Relaxed structures from a DFT study of Cl on O's site in a stack of amorphous HfO2 between Ru(0001) electrodes

They can include metastable forms and reference structures, such as a clean host or a free molecule. Learned potentials proposed many of the starting structures, and made any amorphous part.

A periodic cell (ClHf43O85Ru75), relaxed in r2SCAN:
204
Lattice="9.7515 0 0 0.3751 9.7442 0 0.8912 0.2495 27.3937" pbc="T T T"
Ru 7.667 2.439 0.002
Ru 8.38 4.947 0.039
Ru 0.472 2.978 0.098
Ru 6.153 8.457 1.941
Ru 3.92 0.656 1.968
Ru 6.511 1.297 1.975
Ru 4.649 3.251 1.991
Ru 2.777 5.221 1.965
Ru 5.39 5.874 1.96
Ru 8.008 6.504 2.004
Ru 0.897 7.134 1.989
Ru 3.546 7.797 1.954
Ru 8.761 9.096 2.01
Ru 1.667 9.746 1.999
Ru 9.145 1.94 2.075
Ru 2.025 2.592 2.121
Ru 7.267 3.89 2.101
Ru 9.906 4.56 2.1
Ru 5.75 4.374 4.149
Ru 3.917 6.299 4.137
Ru 6.513 6.96 4.143
Ru 9.16 7.603 4.138
Ru 2.049 8.243 4.132
Ru 4.669 8.899 4.134
Ru 7.265 9.542 4.144
Ru 9.523 0.426 4.167
Ru 2.426 1.094 4.168
Ru 5.042 1.742 4.152
Ru 7.641 2.356 4.172
Ru 0.53 3.027 4.179
Ru 3.164 3.719 4.163
Ru 8.401 5.011 4.16
Ru 1.308 5.651 4.155
Ru 7.25 3.896 6.242
Ru 8.024 6.524 6.241
Ru 3.54 7.812 6.24
Ru 3.919 0.666 6.305
Ru 6.529 1.315 6.341
Ru 9.146 1.954 6.312
Ru 2.042 2.634 6.315
Ru 4.649 3.273 6.3
Ru 9.909 4.559 6.251
Ru 2.81 5.236 6.28
Ru 5.409 5.869 6.335
Ru 0.898 7.185 6.264
Ru 6.145 8.474 6.328
Ru 8.758 9.123 6.315
Ru 1.663 9.762 6.275
Ru 8.402 5.021 8.213
Ru 9.541 0.373 8.339
Ru 0.486 3.048 8.318
Ru 1.257 5.663 8.311
Ru 9.188 7.57 8.31
Ru 2.034 8.265 8.299
Ru 2.391 1.131 8.394
Ru 5.017 1.796 8.377
Ru 7.692 2.458 8.412
Ru 3.247 3.734 8.367
Ru 5.781 4.34 8.374
Ru 6.61 6.961 8.398
Ru 4.601 8.929 8.358
Ru 7.248 9.582 8.442
Ru 3.901 6.337 8.466
O 8.804 3.024 10.338
O 1.728 1.423 10.35
O 7.388 6.793 10.437
Cl 1.512 4.937 10.567
O 3.691 6.574 10.634
O 7.099 9.734 10.573
Hf 8.645 5.097 10.909
Hf 5.068 9.573 10.937
Hf 1.951 7.668 10.966
Hf 2.979 2.848 11.082
Hf 5.578 6.054 11.124
Hf 9.753 1.651 11.424
O 9.925 9.385 11.352
O 9.748 6.913 11.532
O 6.89 4.54 11.649
Hf 8.152 8.381 11.674
O 4.394 1.607 11.798
O 3.15 9.05 11.814
O 5.767 7.972 11.959
O 1.299 2.892 12.309
O 3.693 3.933 12.653
O 9.161 4.631 12.944
O 2.133 6.908 12.996
O 5.42 5.789 13.182
O 7.917 6.844 13.203
O 9.139 1.659 13.419
O 7.59 9.265 13.473
Hf 9.986 6.412 13.662
Hf 7.236 4.596 13.787
Hf 4.453 2.208 13.914
O 6.304 2.877 13.924
Hf 2.896 9.07 13.889
O 2.367 1.429 13.992
Hf 3.498 5.516 13.961
Hf 6.099 7.699 14.07
O 4.909 9.701 14.106
Hf 0.855 2.775 14.395
O 10.481 8.676 14.393
O 1.498 4.89 14.544
O 4.095 7.415 14.553
Hf 8.35 0.453 14.836
O 4.084 4.098 15.212
O 6.792 5.937 15.286
O 8.725 3.771 15.395
O 9.513 6.506 15.636
O 4.419 1.697 15.894
O 2.781 9.334 15.928
O 9.934 1.276 16.008
O 6.377 8.381 16.001
O 7.274 1.395 16.228
O 1.795 3.085 16.308
Hf 4.769 9.53 16.433
O 2.291 6.817 16.544
Hf 1.058 8.397 16.474
O 8.771 8.788 16.477
Hf 1.072 5.094 16.713
Hf 7.721 6.878 16.835
Hf 3.837 3.248 17.032
Hf 7.832 3.222 17.111
O 5.289 6.361 17.7
O 5.763 3.456 17.77
Hf 0.92 1.851 17.884
O 2.852 4.818 17.885
O 7.698 5.135 17.932
O 5.551 0.576 18.024
O 9.819 3.769 18.001
O 9.93 6.465 18.042
Hf 7.844 9.857 17.995
O 3.954 8.805 18.17
O 0.976 9.523 18.217
O 2.945 1.77 18.272
Hf 3.447 6.828 18.281
O 8.406 1.853 18.535
O 7.439 7.956 18.57
Hf 5.933 5.062 19.049
Hf 4.248 0.64 19.581
Hf 9.415 5.422 19.758
O 2.341 7.478 19.897
O 4.224 5.953 20.06
O 8.566 9.629 20.098
Hf 10.687 8.882 20.231
O 1.412 4.74 20.324
O 7.272 6.012 20.289
O 10.325 1.483 20.412
O 5.467 8.647 20.429
O 8.3 3.8 20.483
O 6.088 1.343 20.612
O 9.438 7.325 20.596
O 5.521 3.967 20.713
Hf 7.383 7.989 20.721
O 3.484 2.382 20.832
O 3.127 9.619 20.791
Hf 8.236 1.863 20.865
Hf 3.069 4.495 21.26
Hf 3.928 7.677 21.354
Hf 1.919 1.349 22.041
Hf 5.188 2.355 22.098
Hf 6.942 4.906 22.058
O 5.833 6.751 22.2
O 1.171 9.202 22.234
O 2.87 6.165 22.408
O 8.805 5.543 22.517
O 7.12 2.871 22.61
O 1.948 3.368 22.681
O 7.598 8.561 22.735
O 8.832 1.213 22.779
O 3.932 1.127 23.006
O 4.727 4.142 22.997
O 4.002 8.293 23.331
Hf 9.34 9.014 23.574
O 10.336 7.328 24.04
O 1.666 1.226 24.149
Hf 6.15 7.445 24.111
O 6.909 5.291 24.161
Hf 2.599 6.866 24.285
Hf 9.095 5.732 24.448
Hf 7.964 2.148 24.452
O 9.324 3.604 24.492
Hf 1.607 3.2 24.675
Hf 3.859 9.927 24.725
O 6.029 2.347 24.96
Hf 5.264 4.279 24.965
O 1.574 5.28 25.038
O 4.556 6.31 25.037
O 7.943 7.39 25.101
O 8.435 0.33 25.198
O 5.663 9.107 25.182
O 3.496 3.417 25.361
O 2.542 8.563 25.375
Ru 5.96 2.049 27.22
Ru 4.763 6.484 27.249
Ru 7.49 7.165 27.233
Ru 2.077 5.806 27.303
Ru 5.56 9.147 27.265
Ru 8.228 9.823 27.28
Ru 10.432 0.724 27.388
Ru 3.249 1.352 27.375
Ru 3.935 3.874 27.388
Ru 6.745 4.597 27.382
Ru 10.037 7.793 27.381
Ru 2.881 8.486 27.366

A periodic cell (ClHf43O85Ru75), relaxed in r2SCAN:
204
Lattice="9.7515 0 0 0.3751 9.7442 0 0.8912 0.2495 27.3937" pbc="T T T"
Ru 7.474 2.337 0.003
Ru 8.208 4.846 0.026
Ru 0.305 2.875 0.074
Ru 3.728 0.544 1.998
Ru 6.343 1.192 1.987
Ru 4.474 3.151 1.986
Ru 2.596 5.12 1.951
Ru 5.213 5.776 1.964
Ru 7.836 6.395 1.999
Ru 0.723 7.038 1.966
Ru 3.361 7.697 1.954
Ru 5.983 8.355 1.954
Ru 8.587 8.993 2.009
Ru 1.479 9.646 2
Ru 8.973 1.836 2.078
Ru 1.843 2.496 2.091
Ru 7.095 3.786 2.097
Ru 9.726 4.457 2.069
Ru 4.851 1.637 4.148
Ru 2.972 3.61 4.136
Ru 5.575 4.268 4.137
Ru 8.223 4.905 4.149
Ru 1.112 5.555 4.139
Ru 3.731 6.195 4.114
Ru 6.333 6.856 4.148
Ru 8.978 7.493 4.14
Ru 1.857 8.142 4.13
Ru 4.484 8.791 4.144
Ru 7.086 9.436 4.146
Ru 9.347 0.321 4.17
Ru 2.224 0.993 4.168
Ru 7.46 2.264 4.162
Ru 0.344 2.932 4.17
Ru 2.61 5.132 6.224
Ru 3.34 7.706 6.233
Ru 3.711 0.564 6.3
Ru 6.33 1.214 6.313
Ru 8.959 1.847 6.306
Ru 1.84 2.526 6.317
Ru 4.458 3.156 6.264
Ru 7.069 3.8 6.251
Ru 9.714 4.468 6.272
Ru 5.222 5.77 6.324
Ru 7.832 6.407 6.254
Ru 0.697 7.075 6.286
Ru 5.95 8.371 6.328
Ru 8.583 9.011 6.307
Ru 1.465 9.662 6.3
Ru 8.2 4.906 8.247
Ru 4.813 1.67 8.338
Ru 7.439 2.306 8.333
Ru 10.013 2.951 8.344
Ru 2.985 3.604 8.286
Ru 1.088 5.59 8.334
Ru 3.739 6.246 8.326
Ru 8.962 7.459 8.34
Ru 1.856 8.144 8.328
Ru 9.34 0.32 8.361
Ru 2.211 1.054 8.423
Ru 5.549 4.253 8.398
Ru 6.397 6.879 8.405
Ru 4.417 8.796 8.389
Ru 7.084 9.506 8.406
O 9.247 3.246 10.348
O 4.658 4.489 10.395
O 7.626 6.837 10.354
O 2.086 1.461 10.478
O 7.169 9.744 10.51
Cl 1.923 5.333 10.613
Hf 8.987 5.229 10.924
Hf 5.138 9.571 10.886
Hf 1.742 8.15 10.98
Hf 5.868 5.912 11.12
Hf 3.305 3.026 11.156
O 10.02 9.531 11.316
Hf 10.079 1.817 11.405
O 9.84 7.085 11.613
O 7.237 4.596 11.668
Hf 8.179 8.451 11.687
O 4.616 1.626 11.785
O 3.315 9.062 11.824
O 5.902 7.976 11.914
O 1.54 3.1 12.294
O 3.827 3.783 12.993
O 9.387 4.777 12.954
O 2.28 7.04 12.995
O 5.53 5.787 13.13
O 8.016 6.916 13.214
O 9.374 1.75 13.38
O 7.717 9.367 13.473
Hf 10.163 6.535 13.713
Hf 7.451 4.661 13.83
O 2.496 1.41 13.933
Hf 4.691 2.105 13.881
O 6.469 2.955 13.936
Hf 3.025 9.043 13.912
Hf 3.657 5.557 14.06
Hf 6.225 7.749 14.078
O 5.06 9.711 14.117
Hf 1.108 2.828 14.381
O 0.855 8.742 14.4
O 1.654 4.989 14.584
O 4.252 7.453 14.579
Hf 8.523 0.572 14.817
O 6.923 6.029 15.275
O 8.824 3.855 15.362
O 4.32 4.506 15.513
O 9.652 6.586 15.675
O 4.502 1.812 15.877
O 2.906 9.384 15.933
O 10.087 1.372 15.993
O 6.476 8.459 16.022
O 7.408 1.476 16.205
O 1.98 3.162 16.299
O 8.892 8.878 16.446
Hf 1.174 8.452 16.507
Hf 4.885 9.626 16.471
O 2.434 6.887 16.563
Hf 1.233 5.166 16.742
Hf 7.825 6.966 16.845
Hf 7.973 3.312 17.112
Hf 4.003 3.359 17.081
O 5.439 6.422 17.733
O 5.933 3.503 17.811
Hf 1.063 1.926 17.888
O 7.837 5.227 17.918
Hf 7.583 0.199 17.968
O 5.666 0.684 18.046
O 9.947 3.824 17.962
O 2.952 4.873 17.977
O 10.085 6.55 18.073
O 4.09 8.869 18.179
O 1.085 9.602 18.212
O 3.07 1.834 18.301
Hf 3.591 6.892 18.296
O 8.527 1.92 18.518
O 7.568 8.051 18.569
Hf 6.087 5.121 19.073
Hf 4.371 0.738 19.633
Hf 9.545 5.531 19.791
O 2.44 7.548 19.883
O 4.345 6.034 20.08
O 8.665 9.726 20.093
Hf 1.047 8.967 20.228
O 7.368 6.142 20.303
O 10.423 1.568 20.401
O 8.352 3.91 20.36
O 1.504 4.791 20.354
O 5.561 8.726 20.452
O 9.542 7.427 20.635
O 6.176 1.412 20.688
O 5.601 4.03 20.719
Hf 7.486 8.113 20.733
Hf 8.32 1.979 20.826
O 3.207 9.691 20.767
O 3.603 2.445 20.88
Hf 3.209 4.549 21.252
Hf 4.007 7.746 21.359
Hf 2.014 1.432 22.034
Hf 7.005 5.009 22.035
Hf 5.304 2.41 22.233
O 5.874 6.828 22.217
O 1.275 9.278 22.238
O 2.912 6.237 22.385
O 7.287 3.008 22.51
O 8.877 5.578 22.511
O 2.008 3.434 22.685
O 8.879 1.278 22.755
O 7.695 8.583 22.784
O 3.96 1.132 22.989
O 4.732 4.238 22.951
O 4.056 8.32 23.354
Hf 9.444 9.109 23.563
O 10.331 7.372 24.044
O 1.694 1.279 24.141
O 6.926 5.338 24.135
Hf 6.154 7.472 24.133
Hf 2.608 6.891 24.258
Hf 7.962 2.204 24.387
O 5.952 2.349 24.489
O 9.327 3.655 24.506
Hf 9.099 5.776 24.451
Hf 1.614 3.248 24.657
Hf 3.865 9.958 24.714
Hf 5.284 4.29 24.936
O 4.545 6.304 25.032
O 1.564 5.329 25.05
O 8.474 0.4 25.196
O 7.909 7.371 25.208
O 5.65 9.117 25.232
O 3.504 3.485 25.305
O 2.532 8.589 25.339
Ru 4.61 6.396 27.242
Ru 5.766 1.918 27.301
Ru 1.911 5.713 27.277
Ru 7.327 7.067 27.263
Ru 2.729 8.413 27.342
Ru 5.407 9.058 27.293
Ru 8.059 9.732 27.283
Ru 10.248 0.62 27.372
Ru 3.1 1.257 27.388
Ru 3.788 3.774 27.359
Ru 6.561 4.468 27.379
Ru 9.86 7.683 27.366

A periodic cell (ClHf43O85Ru75), relaxed in r2SCAN:
204
Lattice="9.7515 0 0 0.3751 9.7442 0 0.8912 0.2495 27.3937" pbc="T T T"
Ru 8.648 5.212 0.013
Ru 1.469 5.818 0.027
Ru 2.201 8.44 -0.002
Ru 0.717 3.294 0.075
Ru 3.381 3.934 0.157
Ru 4.143 0.894 1.931
Ru 6.365 8.714 1.914
Ru 1.509 0.255 1.997
Ru 6.751 1.538 1.956
Ru 9.378 2.193 2.029
Ru 5.63 6.113 1.977
Ru 8.229 6.765 1.989
Ru 1.125 7.38 2.027
Ru 3.784 8.066 1.968
Ru 8.988 9.354 2
Ru 2.248 2.841 2.132
Ru 4.901 3.491 2.062
Ru 7.493 4.156 2.058
Ru 0.377 4.809 2.123
Ru 3.013 5.478 2.102
Ru 7.121 0.052 4.146
Ru 6.742 7.217 4.141
Ru 9.382 7.856 4.14
Ru 2.279 8.49 4.142
Ru 4.899 9.148 4.135
Ru 9.748 0.687 4.157
Ru 2.661 1.328 4.162
Ru 5.275 1.969 4.164
Ru 7.868 2.613 4.159
Ru 0.747 3.277 4.191
Ru 3.39 3.944 4.193
Ru 5.991 4.628 4.164
Ru 8.617 5.262 4.163
Ru 1.519 5.896 4.192
Ru 4.16 6.564 4.174
Ru 1.504 0.255 6.242
Ru 8.25 6.782 6.232
Ru 4.131 0.916 6.347
Ru 9.351 2.204 6.304
Ru 2.271 2.837 6.312
Ru 4.886 3.512 6.311
Ru 7.478 4.156 6.251
Ru 10.123 4.81 6.272
Ru 3.037 5.466 6.312
Ru 1.118 7.433 6.287
Ru 3.762 8.062 6.256
Ru 8.99 9.363 6.316
Ru 6.749 1.558 6.353
Ru 5.632 6.125 6.361
Ru 6.383 8.722 6.354
Ru 8.642 5.282 8.243
Ru 9.816 0.687 8.344
Ru 0.739 3.318 8.285
Ru 1.467 5.917 8.322
Ru 9.416 7.836 8.33
Ru 2.256 8.49 8.318
Ru 2.637 1.314 8.417
Ru 5.233 2.009 8.396
Ru 7.893 2.706 8.404
Ru 3.424 3.918 8.376
Ru 5.989 4.583 8.368
Ru 6.818 7.183 8.409
Ru 4.85 9.152 8.381
Ru 4.076 6.578 8.492
Ru 7.524 9.813 8.472
O 1.106 1.29 10.157
Cl 1.78 4.386 10.333
O 8.408 2.863 10.421
O 7.435 6.637 10.42
O 3.625 6.593 10.66
O 7.157 0.169 10.837
Hf 8.616 4.844 10.912
Hf 1.878 7.696 10.938
Hf 5.513 9.674 10.905
Hf 5.537 5.993 10.996
Hf 9.137 1.315 11.397
O 9.8 6.582 11.516
Hf 2.487 1.836 11.616
O 9.983 9.054 11.583
O 6.814 4.496 11.661
Hf 8.185 8.083 11.707
O 3.002 9.27 11.746
O 4.517 1.46 11.944
O 5.821 7.926 11.85
O 0.765 2.585 12.262
O 3.343 3.55 12.74
O 9.078 4.451 13.028
O 2.125 6.89 12.957
O 5.261 5.68 13.068
O 7.872 6.669 13.201
O 8.777 1.482 13.46
O 7.465 9.045 13.482
O 2.255 1.292 13.699
Hf 9.959 6.306 13.669
Hf 7.133 4.52 13.764
Hf 2.811 8.847 13.835
Hf 3.393 5.288 13.852
Hf 4.398 2.12 13.961
O 6.218 2.808 13.978
Hf 5.966 7.557 14.051
O 4.794 9.502 14.137
Hf 10.264 2.681 14.339
O 10.332 8.456 14.389
O 1.396 4.796 14.511
O 3.987 7.229 14.591
Hf 8.14 0.229 14.878
O 4.017 4.011 15.222
O 6.641 5.823 15.255
O 8.62 3.623 15.43
O 9.342 6.325 15.61
O 2.622 9.26 15.82
O 9.773 1.103 15.946
O 4.204 1.543 15.893
O 6.282 8.243 15.989
O 7.08 1.23 16.23
O 1.618 2.941 16.215
Hf 4.616 9.351 16.388
Hf 0.943 8.299 16.457
O 8.651 8.619 16.541
O 2.095 6.694 16.57
Hf 0.878 4.943 16.688
Hf 7.603 6.706 16.841
Hf 3.653 3.124 17.011
Hf 7.64 3.043 17.121
O 5.096 6.178 17.699
Hf 0.754 1.697 17.822
O 5.566 3.279 17.79
O 2.637 4.661 17.87
O 7.502 4.949 17.934
O 5.345 0.393 17.995
O 9.648 3.59 17.982
O 9.684 6.269 18.021
Hf 7.637 9.675 18.013
O 3.736 8.639 18.101
O 2.753 1.632 18.233
O 10.607 9.387 18.212
Hf 3.265 6.658 18.281
O 8.22 1.679 18.516
O 7.241 7.765 18.571
Hf 5.747 4.9 19.061
Hf 4.026 0.469 19.538
Hf 9.201 5.236 19.746
O 2.145 7.297 19.883
O 4.04 5.789 20.075
O 8.383 9.446 20.062
Hf 10.493 8.702 20.221
O 1.199 4.588 20.337
O 7.079 5.824 20.326
O 10.12 1.287 20.417
O 5.263 8.482 20.405
O 5.902 1.173 20.544
O 8.127 3.613 20.505
O 9.241 7.131 20.587
O 5.355 3.811 20.727
Hf 7.194 7.813 20.726
O 2.899 9.449 20.731
O 3.276 2.246 20.769
Hf 8.057 1.677 20.862
Hf 2.845 4.346 21.28
Hf 3.724 7.53 21.356
Hf 1.707 1.172 22.02
Hf 4.988 2.181 22.008
Hf 6.706 4.754 22.125
O 5.676 6.64 22.227
O 10.756 8.942 22.244
O 2.71 6.033 22.422
O 6.904 2.673 22.629
O 8.55 5.345 22.619
O 8.682 1.019 22.747
O 1.747 3.181 22.672
O 7.515 8.439 22.686
O 3.736 0.897 22.841
O 4.487 3.937 22.987
O 3.841 8.151 23.35
Hf 9.234 8.777 23.632
O 1.429 1.029 24.104
Hf 5.987 7.451 24.106
O 10.242 6.965 24.176
O 6.628 5.147 24.273
Hf 2.549 6.745 24.334
Hf 7.883 2.028 24.402
O 9.262 3.46 24.638
Hf 8.724 5.581 24.566
Hf 1.589 2.979 24.697
Hf 3.736 9.928 24.702
O 2.612 4.771 24.923
Hf 4.801 4.182 24.967
O 7.831 7.4 25.018
O 4.569 6.384 25.149
O 5.617 9.214 25.072
O 8.365 0.239 25.172
O 3.509 2.243 25.187
O 6.109 2.552 25.154
O 2.468 8.498 25.454
Ru 7.666 7.393 27.234
Ru 5.742 9.366 27.221
Ru 8.08 0.283 27.264
Ru 3.498 1.701 27.286
Ru 6.155 2.301 27.263
Ru 8.839 2.946 27.326
Ru 4.965 6.712 27.312
Ru 10.646 0.985 27.373
Ru 6.931 4.835 27.387
Ru 10.303 8.03 27.373

A periodic cell (ClHf43O85Ru75), relaxed in r2SCAN:
204
Lattice="9.7515 0 0 0.3751 9.7442 0 0.8912 0.2495 27.3937" pbc="T T T"
Ru 7.725 2.45 -0.002
Ru 3.101 3.639 -0.003
Ru 8.437 4.962 0.034
Ru 0.53 2.993 0.1
Ru 6.212 8.47 1.935
Ru 3.979 0.669 1.963
Ru 6.57 1.308 1.97
Ru 4.711 3.265 1.988
Ru 2.837 5.236 1.964
Ru 5.449 5.886 1.954
Ru 8.066 6.517 2
Ru 0.954 7.147 1.99
Ru 3.606 7.81 1.951
Ru 8.82 9.109 2.007
Ru 1.726 9.76 1.995
Ru 9.203 1.952 2.072
Ru 2.085 2.604 2.125
Ru 7.326 3.905 2.094
Ru 9.967 4.573 2.102
Ru 5.107 1.754 4.146
Ru 5.815 4.387 4.146
Ru 3.979 6.31 4.134
Ru 6.576 6.972 4.139
Ru 9.22 7.617 4.14
Ru 2.109 8.253 4.13
Ru 4.732 8.91 4.126
Ru 7.331 9.555 4.145
Ru 9.583 0.439 4.166
Ru 2.491 1.102 4.163
Ru 7.704 2.372 4.171
Ru 0.59 3.039 4.177
Ru 3.229 3.733 4.159
Ru 8.463 5.022 4.16
Ru 1.37 5.662 4.153
Ru 7.318 3.908 6.247
Ru 9.974 4.567 6.248
Ru 8.09 6.536 6.241
Ru 3.605 7.824 6.231
Ru 3.992 0.674 6.297
Ru 6.6 1.326 6.338
Ru 9.206 1.97 6.314
Ru 2.118 2.644 6.296
Ru 4.718 3.283 6.292
Ru 2.876 5.245 6.279
Ru 5.471 5.882 6.336
Ru 0.962 7.198 6.263
Ru 6.213 8.484 6.319
Ru 8.823 9.135 6.328
Ru 1.727 9.77 6.269
Ru 8.474 5.031 8.214
Ru 9.609 0.399 8.335
Ru 0.607 3.055 8.301
Ru 1.32 5.668 8.307
Ru 9.252 7.584 8.316
Ru 2.096 8.276 8.298
Ru 4.663 8.935 8.347
Ru 2.473 1.14 8.377
Ru 5.082 1.804 8.369
Ru 7.766 2.486 8.434
Ru 3.31 3.746 8.367
Ru 5.841 4.354 8.37
Ru 6.671 6.971 8.391
Ru 7.301 9.593 8.448
Ru 3.942 6.352 8.473
O 1.51 1.572 10.194
O 8.59 3.004 10.422
O 7.317 6.803 10.447
Cl 1.434 4.952 10.581
O 3.614 6.619 10.635
O 7.06 9.768 10.584
Hf 8.549 5.093 10.907
Hf 5.017 9.601 10.927
Hf 1.858 7.716 10.976
Hf 2.877 2.862 11.068
Hf 5.495 6.085 11.117
Hf 9.619 1.665 11.441
O 9.89 9.385 11.381
O 9.67 6.922 11.531
O 6.786 4.569 11.652
Hf 8.091 8.388 11.673
O 4.296 1.629 11.785
O 3.064 9.112 11.798
O 5.701 8.001 11.952
O 1.21 2.865 12.301
O 3.593 3.953 12.637
O 9.078 4.642 12.94
O 2.053 6.946 12.998
O 5.336 5.816 13.175
O 7.846 6.862 13.21
O 9.053 1.672 13.441
O 7.526 9.281 13.471
Hf 9.906 6.42 13.665
Hf 7.149 4.611 13.779
Hf 4.372 2.229 13.899
O 6.224 2.894 13.908
Hf 2.821 9.092 13.887
O 2.296 1.45 14.006
Hf 3.42 5.539 13.954
Hf 6.023 7.722 14.057
O 4.835 9.724 14.093
Hf 0.78 2.786 14.404
O 10.405 8.69 14.416
O 1.424 4.9 14.531
O 4.023 7.443 14.538
Hf 8.291 0.444 14.847
O 4.019 4.123 15.202
O 6.709 5.955 15.276
O 8.662 3.789 15.39
O 9.448 6.511 15.654
O 4.371 1.72 15.88
O 2.712 9.347 15.93
O 9.868 1.313 16.013
O 6.309 8.406 15.987
O 7.226 1.405 16.237
O 1.752 3.102 16.306
Hf 4.703 9.556 16.424
O 2.268 6.814 16.514
Hf 1.003 8.377 16.491
O 8.714 8.791 16.496
Hf 1.034 5.106 16.712
Hf 7.623 6.899 16.823
Hf 3.802 3.267 17.026
Hf 7.8 3.232 17.109
O 5.271 6.38 17.695
O 5.731 3.476 17.764
Hf 0.883 1.86 17.877
O 2.822 4.829 17.886
O 7.675 5.158 17.918
O 5.503 0.59 18.012
O 9.786 3.785 18.005
Hf 7.797 9.874 18.007
O 9.964 6.487 18.063
O 3.915 8.811 18.164
O 10.698 9.529 18.215
O 2.915 1.779 18.26
Hf 3.416 6.834 18.273
O 8.38 1.861 18.538
O 7.393 7.968 18.575
Hf 5.914 5.076 19.049
Hf 4.218 0.653 19.576
Hf 9.407 5.434 19.756
O 2.326 7.484 19.898
O 4.209 5.965 20.05
O 8.545 9.634 20.098
Hf 10.668 8.888 20.228
O 1.397 4.744 20.333
O 7.262 6.015 20.285
O 10.308 1.488 20.412
O 5.447 8.663 20.43
O 8.287 3.808 20.483
O 6.072 1.357 20.59
O 9.418 7.335 20.6
O 5.503 3.981 20.714
Hf 7.361 7.993 20.723
O 3.469 2.388 20.824
O 3.106 9.626 20.788
Hf 8.226 1.868 20.861
Hf 3.057 4.501 21.261
Hf 3.913 7.686 21.349
Hf 1.904 1.351 22.043
Hf 5.179 2.361 22.084
Hf 6.943 4.908 22.055
O 5.834 6.755 22.194
O 1.16 9.201 22.233
O 2.871 6.17 22.408
O 8.805 5.547 22.514
O 7.112 2.868 22.604
O 1.946 3.37 22.683
O 7.585 8.574 22.731
O 8.829 1.211 22.774
O 3.928 1.133 22.996
O 4.721 4.141 23.003
O 4.002 8.3 23.328
Hf 9.331 9.006 23.574
O 10.347 7.329 24.042
O 1.668 1.227 24.15
Hf 6.157 7.45 24.106
O 6.917 5.288 24.161
Hf 2.609 6.875 24.287
Hf 7.975 2.15 24.443
Hf 9.105 5.732 24.444
O 9.335 3.604 24.491
Hf 1.618 3.199 24.68
Hf 3.872 9.934 24.72
O 6.051 2.356 24.973
Hf 5.268 4.281 24.964
O 1.602 5.276 25.033
O 4.569 6.314 25.032
O 7.96 7.4 25.077
O 8.444 0.333 25.193
O 5.68 9.118 25.169
O 3.514 3.376 25.375
O 2.559 8.571 25.381
Ru 6.017 2.064 27.219
Ru 4.815 6.495 27.246
Ru 7.543 7.178 27.225
Ru 2.134 5.819 27.304
Ru 5.612 9.16 27.258
Ru 8.284 9.835 27.277
Ru 10.489 0.74 27.385
Ru 3.304 1.368 27.367
Ru 6.801 4.612 27.374
Ru 10.095 7.807 27.38
Ru 2.935 8.495 27.368
